Relaxed structures: SrCuO2

In SrCuO2, every O atom was replaced by S or Se. Each began in the structure of SrCuO2, and the atoms and the lattice relaxed within its symmetry.

SrCuO2 (P4/mmm), relaxed in MS-B86bl (VASP):
{"group": "P4/mmm", "cell": {"a": 3.954, "c": 3.498}, "sites": [["Cu", "1c", 0.5, 0.5, 0], ["O", "2f", 0, 0.5, 0], ["Sr", "1b", 0, 0, 0.5]]}

SrCuS2 (P4/mmm), relaxed in PBEsol (VASP):
{"group": "P4/mmm", "cell": {"a": 4.608, "c": 3.988}, "sites": [["Cu", "1c", 0.5, 0.5, 0], ["S", "2f", 0, 0.5, 0], ["Sr", "1b", 0, 0, 0.5]]}

SrCuS2 (P4/mmm), relaxed in MS-B86bl (VASP):
{"group": "P4/mmm", "cell": {"a": 4.688, "c": 4.086}, "sites": [["Cu", "1c", 0.5, 0.5, 0], ["S", "2f", 0, 0.5, 0], ["Sr", "1b", 0, 0, 0.5]]}

SrCuSe2 (P4/mmm), relaxed in PBEsol (VASP):
{"group": "P4/mmm", "cell": {"a": 4.845, "c": 4.142}, "sites": [["Cu", "1c", 0.5, 0.5, 0], ["Se", "2f", 0, 0.5, 0], ["Sr", "1b", 0, 0, 0.5]]}

SrCuSe2 (P4/mmm), relaxed in MS-B86bl (VASP):
{"group": "P4/mmm", "cell": {"a": 4.916, "c": 4.257}, "sites": [["Cu", "1c", 0.5, 0.5, 0], ["Se", "2f", 0, 0.5, 0], ["Sr", "1b", 0, 0, 0.5]]}
